Relaxed structures from a DFT study of gaseous AsHBr2; name: dibromoarsine

They can include metastable forms and fragments. An ion may have rearranged or come apart. Learned potentials proposed many of the starting structures.

The neutral form of AsHBr2 (1 As, 2 Br and 1 H atoms, singlet), relaxed in ωB97X-D3(BJ):
4
pbc="F F F"
As -0.551 -0.152 -0.558
H 0.778 -0.825 -0.854
Br 0.414 1.929 -0.207
Br -0.641 -0.951 1.619

The cation of AsHBr2 (1 As, 2 Br and 1 H atoms, charge +1, doublet), relaxed in ωB97X-D3(BJ):
4
pbc="F F F"
As -0.208 -0.207 -0.445
H 1.167 -0.803 -0.638
Br 0.041 1.997 -0.391
Br -0.999 -0.987 1.475

The anion of AsHBr2 (1 As, 2 Br and 1 H atoms, charge -1, doublet), relaxed in ωB97X-D3(BJ):
4
pbc="F F F"
As -0.47 0.108 -0.089
H 0.979 -0.229 0.187
Br 0.485 2.186 -1.364
Br -0.994 -2.065 1.266
